Relaxed structures from a DFT study of interstitial H in amorphous In-Zn oxide (In:Zn = 5:1)

They can include metastable forms and reference structures, such as a clean host or a free molecule. Learned potentials proposed many of the starting structures, and made any amorphous part.

A periodic cell (HIn60O102Zn12, charge -1), relaxed in HSE06:
175
Lattice="13.2377 0 0 0 13.2377 0 0 0 13.2377" pbc="T T T"
O 12.039 4.244 0.133
In 3.221 12.916 0.072
O 9.424 0.934 0.304
O 11.26 7.3 0.334
In 5.627 8.248 0.308
In 2.734 4.778 0.384
O 4.994 11.936 0.39
O 12.33 0.834 0.488
O 6.684 1.708 0.777
In 12.92 6.063 0.762
O 3.665 9.055 0.832
In 7.598 13.12 0.818
H 3.012 6.374 0.945
O 3.541 1.433 1.01
In 13.136 2.665 1.013
In 11.812 9.327 1.04
Zn 0.8 11.39 1.001
In 8.995 7.106 1.077
O 9.153 11.581 1.174
O 7.61 4.33 1.296
In 10.807 12.995 1.34
O 4.487 3.846 1.352
O 1.603 3.688 1.815
In 5.764 5.405 1.768
O 0.934 7.338 1.808
O 6.244 9.491 1.831
O 12.219 11.407 1.769
O 2.526 11.761 2.022
O 9.437 8.909 2.121
In 4.662 10.951 2.2
O 7.158 6.97 2.271
In 2.805 8.049 2.465
O 6.743 11.97 2.472
In 7.259 2.765 2.614
In 3.567 2.484 2.749
In 8.131 10.447 2.707
O 12.142 2.736 2.817
O 9.76 6.134 2.8
O 12.617 5.558 2.87
O 8.071 0.88 3.133
O 4.376 6.682 3.052
O 12.043 9.162 3.097
In 10.891 4.427 3.23
O 11.092 0.095 3.381
In 5.87 8.231 3.511
O 5.467 1.917 3.628
O 9.13 3.35 3.627
In 1.189 4.62 3.612
O 6.387 4.529 3.719
O 4.19 9.45 3.748
In 0.039 7.563 3.8
O 2.129 1.371 3.905
In 8.004 5.806 3.907
O 1.608 8.922 3.927
In 11.893 11.354 3.919
In 10.245 8.498 3.967
In 2.45 12.525 3.987
In 6.37 0.07 4.052
In 12.982 1.387 4.13
O 4.592 12.162 4.06
In 9.722 1.426 4.239
O 3.255 4.024 4.255
O 9.77 10.646 4.301
O 0.277 12.695 4.523
O 7.07 9.715 4.622
O 1.266 6.218 4.834
In 4.608 5.625 4.981
O 0.548 3.235 5.079
O 6.367 6.93 5.075
O 9.038 7.263 5.158
O 10.813 4.757 5.313
O 11.755 7.86 5.335
Zn 5.518 10.904 5.322
Zn 5.487 2.686 5.437
O 11.44 1.975 5.489
In 2.808 9.373 5.517
O 2.294 11.402 5.711
In 2.42 2.65 5.812
O 9.431 0.2 5.94
O 6.938 12.316 5.914
O 7.28 2.106 6.034
O 12.159 10.967 6.032
In 8.954 11.376 6.125
O 3.575 7.14 6.241
In 7.544 8.319 6.179
O 4.122 1.636 6.333
In 12.279 3.808 6.351
In 10.562 6.425 6.419
O 5.502 4.375 6.463
O 4.624 9.929 6.688
In 0.611 12.183 6.726
In 1.668 6.211 6.869
O 1.121 8.506 6.891
In 12.338 9.173 6.947
O 1.387 1.074 7.135
In 7.893 3.714 7.097
O 2.573 4.316 7.142
O 9.003 9.525 7.078
O 12.775 5.608 7.246
In 10.723 1.186 7.261
In 7.685 0.576 7.376
O 8.837 5.498 7.4
Zn 4.787 8.031 7.451
Zn 3.281 0.735 7.796
O 6.635 7.764 7.923
O 11.164 7.69 7.968
O 12.22 0.034 8.081
O 9.177 2.297 8.154
O 11.877 2.849 8.154
In 4.393 3.994 8.223
O 8.974 12.254 8.188
O 1.169 10.997 8.368
Zn 4.543 10.83 8.484
In 0.297 1.8 8.819
In 1.826 8.951 8.804
O 6.789 4.096 8.852
In 7.473 6.115 8.887
O 3.579 12.48 8.936
O 1.317 6.792 9.017
O 3.89 8.927 8.995
In 9.76 8.998 8.959
O 11.498 10.12 9.05
In 12.469 6.416 9.137
O 3.925 2.181 9.166
O 6.868 0.847 9.352
In 11.178 12.122 9.458
Zn 10.498 3.176 9.67
O 4.096 5.444 9.683
O 5.914 11.544 9.771
Zn 4.963 0.409 9.863
O 1.142 3.589 9.9
O 9.054 7.246 9.963
In 7.911 12.14 10.047
Zn 7.27 2.632 10.094
O 1.37 0.69 10.201
In 1.805 11.809 10.225
O 11.433 4.972 10.335
Zn 4.59 7.779 10.423
O 8.577 10.013 10.417
O 6.299 6.704 10.491
In 2.253 5.698 10.583
O 1.211 9.595 10.623
O 11.999 7.739 10.701
O 11.792 1.948 10.842
O 12.75 11.935 10.826
O 9.782 12.779 10.808
In 2.644 2.31 10.897
O 9.042 2.89 11.062
In 7.531 8.253 11.066
In 12.488 9.79 11.186
Zn 5.277 5.172 11.395
In 12.916 3.806 11.462
O 3.043 7.432 11.502
O 4.184 0.908 11.644
In 10.567 6.565 11.568
O 5.655 9.097 11.644
O 3.281 10.994 11.561
O 6.349 3.504 11.688
In 5.365 11.152 11.75
Zn 10.034 1.249 11.756
In 13.181 0.512 11.879
O 3.572 3.918 11.94
O 7.391 11.916 12.194
O 0.982 5.412 12.262
O 0.993 2.369 12.429
In 2.357 9.194 12.378
O 10.933 10.026 12.519
O 8.986 5.839 12.595
In 8.978 10.537 12.575
In 8.178 3.907 12.667
O 1.359 12.469 12.704
In 5.011 2.392 13.023
O 8.107 8.607 12.989
O 5.52 6.266 13.126
O 0.437 9.657 13.216

A periodic cell (HIn60O102Zn12, charge -1), relaxed in r2SCAN:
175
Lattice="13.2377 0 0 0 13.2377 0 0 0 13.2377" pbc="T T T"
In 3.06 12.871 0.138
O 1.006 12.958 0.107
In 5.758 8.397 0.307
In 2.194 3.341 0.491
O 11.331 7.296 0.473
O 5.012 12.138 0.484
O 3.816 9.212 0.834
In 7.301 13.236 0.767
In 12.152 2.858 0.877
In 13.195 6.249 0.881
O 3.198 1.538 0.975
In 8.926 7.165 1.007
O 1.351 7.772 0.979
O 9.063 11.839 1.046
In 11.718 9.323 1.05
Zn 0.758 11.402 1.179
O 6.122 1.62 1.256
O 4.307 3.792 1.319
O 7.495 4.327 1.339
In 10.79 12.909 1.309
O 1.633 5.049 1.417
In 5.558 5.423 1.681
O 12.121 11.37 1.828
O 6.342 9.653 1.86
O 9.496 9.058 1.981
O 2.562 11.71 2.102
O 7.074 7.026 2.188
O 0.391 2.774 2.346
O 10.641 3.051 2.328
In 4.741 11.048 2.261
In 2.832 8.148 2.4
O 6.86 12.137 2.591
In 8.184 10.558 2.704
In 3.87 2.309 2.831
In 7.153 2.913 2.785
O 9.657 6.408 2.844
O 12.672 5.835 2.916
O 4.301 6.748 2.978
O 12.119 9.046 3.102
O 11.332 0.302 3.195
O 8.209 1.151 3.16
In 10.835 4.82 3.297
In 1.283 4.568 3.434
In 5.862 8.28 3.476
O 6.106 4.671 3.612
O 4.179 9.496 3.748
In 0.025 1.437 3.899
O 5.578 1.913 3.879
In 7.859 5.864 3.946
In 10.249 8.476 3.884
O 1.603 8.845 3.911
In 11.918 11.398 3.95
O 2.331 1.297 3.954
In 9.946 1.709 4.004
O 4.736 12.217 4.147
In 2.586 12.473 4.098
O 3.275 3.942 4.186
In 0.03 7.556 4.187
O 9.832 10.708 4.207
In 6.644 0.155 4.268
O 8.656 3.878 4.455
O 0.336 12.691 4.511
O 7.108 9.745 4.558
In 4.579 5.591 4.912
O 1.343 6.084 4.862
O 0.688 3.232 5.047
O 6.332 6.996 5.077
O 11.588 2.158 5.217
O 9.034 7.34 5.182
O 11.098 5.034 5.296
Zn 5.66 10.953 5.364
O 11.707 8.064 5.493
In 2.862 9.306 5.519
Zn 5.43 2.603 5.681
O 9.599 0.249 5.76
In 2.491 2.627 5.841
O 2.312 11.329 5.796
O 7.152 12.242 6.017
O 7.184 1.919 6.066
O 11.985 11.072 6.078
O 3.638 7.159 6.235
In 7.559 8.44 6.162
In 9.266 11.427 6.153
O 4.086 1.405 6.277
In 12.47 3.927 6.294
O 5.626 4.387 6.4
In 10.536 6.566 6.507
In 8.068 3.735 6.621
O 4.741 9.914 6.67
In 0.575 12.207 6.686
O 1.157 8.467 6.825
In 1.795 6.168 6.914
In 10.886 1.273 7.009
O 1.418 0.969 7.149
O 9.084 9.572 7.085
O 2.849 4.309 7.151
In 12.417 9.346 7.153
O 12.967 5.645 7.314
In 7.909 0.611 7.431
O 8.932 5.467 7.378
Zn 4.877 8.024 7.437
Zn 3.307 0.49 7.709
O 9.265 2.348 7.902
O 6.713 7.798 7.915
O 12.209 0.004 8.027
O 11.952 2.857 7.977
O 11.26 7.725 8.091
In 4.633 3.947 8.265
O 0.864 10.815 8.284
O 9.195 12.306 8.25
Zn 4.578 10.8 8.43
In 0.23 1.624 8.833
O 6.804 4.082 8.764
In 7.537 6.073 8.815
In 1.855 8.896 8.79
O 3.411 12.287 8.916
O 4.205 1.988 9.019
O 1.495 6.808 9.034
O 3.926 8.932 8.972
In 9.741 8.97 8.986
In 12.577 6.454 9.188
O 11.456 10.129 9.157
O 7.067 0.864 9.406
Zn 10.554 3.18 9.48
In 11.126 12.176 9.474
O 1.311 3.211 9.702
O 5.838 11.653 9.744
Zn 5.145 0.354 9.787
O 8.97 7.248 9.923
Zn 7.416 2.726 10.039
O 4.046 4.999 10.109
In 7.904 12.166 10.062
O 11.484 4.909 10.177
In 1.692 11.675 10.157
O 1.384 0.519 10.347
O 6.168 6.767 10.342
O 8.51 10.073 10.369
O 11.997 1.925 10.537
Zn 4.535 7.94 10.53
In 2.825 2.001 10.592
O 1.244 9.57 10.647
H 3.822 4.271 10.771
O 12.744 11.931 10.848
O 9.189 2.953 10.897
In 2.031 5.855 10.927
O 12.134 7.613 10.892
In 7.461 8.306 10.945
O 9.771 12.69 10.985
In 13.107 3.829 11.143
In 12.44 9.766 11.199
Zn 5.666 5.309 11.526
O 4.331 0.733 11.622
O 3.037 7.515 11.584
O 5.619 9.249 11.598
O 6.431 3.517 11.73
Zn 9.855 1.234 11.754
In 10.857 6.221 11.843
In 5.195 11.311 11.778
In 13.066 0.546 11.898
O 3.042 11.218 11.851
O 3.384 3.438 11.973
O 7.263 11.95 12.175
O 10.825 9.998 12.501
In 8.909 10.614 12.519
In 2.176 9.117 12.632
O 0.554 2.524 12.67
O 9.061 5.69 12.686
In 8.323 3.628 12.829
O 7.985 8.625 12.925
In 5.019 2.384 12.96
O 12.125 4.701 12.989
O 5.479 6.403 13.097
O 11.417 1.06 13.189
O 8.62 1.528 13.224
O 0.274 9.942 13.161

A periodic cell (HIn60O102Zn12, charge -1), relaxed in HSE06:
175
Lattice="13.2377 0 0 0 13.2377 0 0 0 13.2377" pbc="T T T"
O 1.018 12.902 0.121
In 3.066 12.951 0.116
O 11.05 7.245 0.261
In 5.523 8.304 0.287
O 4.904 12.094 0.507
In 2.177 3.372 0.625
O 0.693 7.614 0.74
O 3.505 8.838 0.805
In 7.562 0.103 0.884
In 12.145 2.588 0.894
In 12.737 5.976 0.91
In 12.165 9.03 0.939
In 8.882 7.125 1.034
In 11.21 12.292 0.962
O 3.208 1.553 1.096
O 9.187 11.862 1.199
O 6.183 1.591 1.329
Zn 0.896 11.366 1.317
O 4.301 3.782 1.447
O 7.478 4.309 1.368
O 1.678 5.223 1.548
In 5.596 5.386 1.704
O 6.095 9.63 1.77
In 2.466 7.351 1.869
O 9.23 9.022 2.033
O 12.376 10.998 2.147
O 10.613 2.943 2.241
O 6.982 7.032 2.182
O 2.625 11.735 2.185
O 0.53 2.749 2.263
In 4.734 11.137 2.324
O 6.829 12.134 2.572
O 11.651 0.229 2.765
In 7.216 2.943 2.849
O 11.918 8.327 2.817
In 8.145 10.575 2.79
In 3.96 2.316 2.942
O 9.587 6.347 2.887
O 4.21 6.724 2.902
O 12.498 5.431 2.95
O 8.222 1.125 3.177
In 10.582 4.618 3.41
In 5.688 8.315 3.393
In 1.234 4.465 3.481
In 10.148 1.351 3.62
O 1.588 8.193 3.588
O 6.083 4.702 3.695
In 0.136 1.453 3.849
In 10.135 8.435 3.826
O 5.681 1.987 4.017
In 7.74 6.011 3.984
O 4.205 9.661 3.986
O 2.464 1.297 4.056
In 13.068 7.257 4.103
In 11.766 11.711 4.124
In 2.581 12.476 4.143
O 3.213 4.003 4.214
O 4.734 12.33 4.211
In 6.625 0.151 4.262
O 8.648 4.011 4.253
O 9.857 10.613 4.266
O 7.041 9.825 4.478
O 0.371 12.809 4.628
O 11.526 2.228 4.911
In 4.521 5.674 4.887
O 6.171 7.147 5.035
O 0.701 3.085 5.082
O 0.869 5.763 5.099
In 2.546 9.065 5.172
O 8.887 7.396 5.257
Zn 5.349 10.807 5.251
O 11.592 7.954 5.413
O 10.326 13.088 5.359
O 10.81 4.821 5.53
O 2.282 11.091 5.63
Zn 5.719 2.919 5.771
In 2.563 2.691 5.895
O 7.381 12.591 6.026
O 12.237 10.997 6.058
O 7.457 2.251 6.193
In 12.628 4.134 6.237
O 3.449 7.279 6.162
In 7.399 8.642 6.204
In 9.192 11.476 6.178
In 8.919 3.697 6.337
O 4.296 1.822 6.522
O 5.316 4.648 6.519
In 10.391 6.593 6.55
In 11.161 1.223 6.725
In 0.711 12.183 6.704
O 1.034 8.501 6.761
O 5.527 9.963 6.904
In 1.687 6.216 7.006
In 12.279 9.232 6.994
O 1.609 0.949 7.182
O 9.006 9.647 7.162
O 2.592 4.335 7.288
Zn 4.826 8.091 7.324
O 12.821 5.777 7.419
O 8.967 5.373 7.517
In 7.925 0.806 7.555
Zn 3.479 0.684 7.803
O 9.609 2.218 7.759
O 12.153 2.842 7.768
O 6.644 7.643 7.837
O 12.361 0.045 7.951
O 11.156 7.791 8.061
O 9.235 12.436 8.179
In 4.467 3.97 8.315
O 1.208 10.994 8.304
Zn 4.863 10.838 8.5
In 1.852 9.02 8.683
In 0.351 1.705 8.782
In 7.41 5.996 8.757
O 3.917 9.004 8.875
O 3.716 12.391 8.912
O 6.51 4.173 9.049
O 1.401 6.964 9.047
In 9.76 9.047 9.047
O 11.473 10.239 9.081
O 4.179 2.067 9.213
In 12.506 6.606 9.266
In 11.171 12.293 9.345
Zn 10.628 3.117 9.429
O 7.074 0.905 9.476
O 1.289 3.263 9.816
Zn 5.146 0.374 9.915
O 6 11.664 9.937
O 8.956 7.255 9.951
Zn 7.313 2.795 10.129
In 1.904 11.768 10.103
O 11.448 5.031 10.221
O 3.887 5.062 10.184
In 8.012 12.204 10.181
O 1.472 0.56 10.336
O 6.144 6.819 10.367
Zn 4.518 7.961 10.422
O 12.033 2.006 10.488
O 8.606 10.078 10.517
O 1.208 9.659 10.553
In 2.799 2.116 10.745
O 9.177 2.982 10.807
O 11.83 7.905 10.799
O 12.762 12.03 10.754
H 3.715 4.369 10.883
In 1.93 5.944 10.927
O 9.858 12.825 10.86
In 7.437 8.322 10.964
In 13.04 3.875 11.216
In 12.438 9.971 11.159
Zn 5.635 5.291 11.476
O 3.01 7.579 11.502
In 10.464 6.431 11.552
O 5.581 9.241 11.641
O 4.289 0.792 11.742
Zn 9.921 1.303 11.734
In 13.155 0.56 11.839
O 3.14 11.23 11.781
O 6.394 3.508 11.852
In 5.339 11.31 11.901
O 3.382 3.508 12.137
O 7.406 11.948 12.349
In 2.239 9.28 12.408
O 8.882 5.699 12.63
O 0.623 2.497 12.678
In 8.32 3.666 12.825
O 11.02 10.416 12.818
In 8.927 10.472 12.769
O 8.004 8.579 12.915
O 11.485 0.819 13.124
In 5.02 2.397 13.088
O 11.978 4.408 13.059
O 5.361 6.321 13.111
O 0.431 10.07 13.091
O 8.692 1.633 13.194

A periodic cell (In60O102Zn12), relaxed in r2SCAN:
174
Lattice="13.2377 0 0 0 13.2377 0 0 0 13.2377" pbc="T T T"
In 3.084 12.932 0.059
O 1.02 12.924 0.154
In 5.696 8.352 0.328
O 11.205 7.308 0.435
In 2.115 3.369 0.463
O 4.998 12.157 0.453
In 7.376 0.067 0.728
O 3.663 9.04 0.723
O 3.156 1.591 0.919
In 12.967 6.182 0.945
In 12.09 2.82 0.957
In 8.886 7.189 1.019
O 1.141 7.702 1.148
In 11.738 9.293 1.058
O 9.098 11.873 1.056
O 6.145 1.648 1.196
Zn 0.878 11.307 1.165
O 4.245 3.817 1.279
O 7.456 4.353 1.287
In 10.922 12.787 1.27
O 1.459 5.031 1.384
In 5.504 5.448 1.622
O 6.247 9.692 1.831
O 12.236 11.289 1.868
O 9.447 9.06 2.036
O 6.984 7.077 2.128
O 2.613 11.712 2.125
In 4.77 11.162 2.285
O 0.374 2.717 2.359
O 10.591 3.002 2.406
In 2.749 8.21 2.449
O 6.868 12.178 2.567
In 7.129 2.945 2.74
In 8.166 10.577 2.7
In 3.805 2.326 2.803
O 9.57 6.424 2.879
O 12.519 5.75 2.976
O 4.234 6.789 2.953
O 8.192 1.197 3.143
O 12.048 8.973 3.11
O 11.382 0.215 3.178
In 1.188 4.548 3.416
In 10.643 4.767 3.406
O 6.028 4.698 3.542
In 5.793 8.335 3.458
O 4.114 9.546 3.737
O 5.542 1.925 3.799
In 0.03 1.39 3.925
In 7.748 5.917 3.934
In 10.183 8.443 3.943
O 2.32 1.278 3.959
In 9.977 1.55 3.99
O 1.536 8.88 3.993
In 11.947 11.337 3.986
O 3.207 3.957 4.14
In 2.587 12.451 4.128
In 13.216 7.529 4.154
O 9.838 10.686 4.247
O 4.755 12.244 4.191
In 6.641 0.193 4.268
O 8.557 3.996 4.479
O 7.092 9.757 4.548
O 0.358 12.66 4.564
In 4.506 5.625 4.84
O 1.324 6.092 4.815
O 0.647 3.222 5.041
O 6.268 7.045 5.042
O 11.578 2.083 5.243
O 9.005 7.264 5.305
O 10.991 4.932 5.387
Zn 5.64 10.968 5.414
O 11.685 8.016 5.515
Zn 5.414 2.632 5.586
In 2.866 9.294 5.569
O 9.59 0.21 5.734
In 2.465 2.651 5.819
O 2.357 11.328 5.85
O 7.15 1.897 5.993
O 7.125 12.244 6.021
O 12.057 11.025 6.107
O 3.61 7.16 6.237
In 7.513 8.45 6.168
In 9.207 11.421 6.165
O 4.079 1.468 6.263
In 12.443 3.877 6.311
O 5.605 4.416 6.295
In 8.019 3.754 6.597
In 10.566 6.514 6.584
O 4.784 9.858 6.715
In 0.606 12.189 6.735
In 1.75 6.162 6.877
O 1.161 8.433 6.927
In 10.843 1.232 7.036
O 9.023 9.585 7.123
O 1.386 1.036 7.205
O 2.76 4.296 7.158
In 12.428 9.299 7.159
O 12.892 5.658 7.281
In 7.824 0.616 7.418
Zn 4.883 7.933 7.496
Zn 3.3 0.586 7.719
O 9.207 5.224 7.717
O 9.208 2.336 7.797
O 6.749 7.648 7.89
O 11.894 2.874 8.037
O 12.205 13.229 8.029
O 11.261 7.751 8.135
In 4.668 3.97 8.154
O 9.177 12.36 8.249
O 0.96 10.819 8.348
Zn 4.588 10.769 8.469
O 6.872 4.034 8.625
In 0.153 1.64 8.857
In 7.611 6.023 8.909
In 1.88 8.822 8.884
O 3.485 12.357 8.885
O 4.111 2.073 8.998
O 3.953 8.852 9.028
In 9.741 9.012 9.005
Zn 10.143 3.651 9.088
O 1.472 6.683 9.053
In 12.591 6.451 9.191
O 11.473 10.151 9.203
O 6.972 0.862 9.385
In 11.141 12.2 9.511
O 4.29 5.23 9.741
Zn 5.032 0.342 9.827
O 5.839 11.628 9.78
Zn 7.338 2.706 10.019
O 1.136 3.686 9.992
O 9.084 7.27 10.04
O 11.372 4.986 10.136
In 1.76 11.75 10.134
In 7.886 12.195 10.066
O 1.406 0.716 10.311
O 6.297 6.751 10.405
O 8.496 10.084 10.379
In 2.409 5.397 10.511
O 11.932 1.72 10.564
In 2.806 2.243 10.598
Zn 4.496 7.762 10.58
O 1.334 9.542 10.724
O 9.162 3.08 10.752
O 12.847 11.951 10.823
O 12.225 7.602 10.931
In 7.468 8.321 10.999
O 9.766 12.706 10.987
In 12.612 3.634 11.191
In 12.502 9.799 11.202
Zn 5.461 5.252 11.407
O 2.893 7.158 11.508
O 4.255 0.974 11.614
Zn 9.908 1.33 11.621
O 5.544 9.163 11.609
O 6.37 3.522 11.664
In 10.669 6.399 11.703
O 3.117 11.461 11.721
In 5.22 11.229 11.8
In 13.111 0.52 11.95
O 3.2 3.802 11.922
O 7.274 11.957 12.188
O 10.88 10.079 12.521
In 8.938 10.649 12.518
In 2.016 8.695 12.643
O 0.461 2.543 12.669
In 8.275 3.698 12.739
O 8.977 5.753 12.656
In 5 2.478 12.961
O 11.964 4.654 12.976
O 5.41 6.375 13.02
O 7.987 8.694 12.958
O 8.611 1.611 13.05
O 11.418 1.035 13.214
O 0.301 9.866 13.165
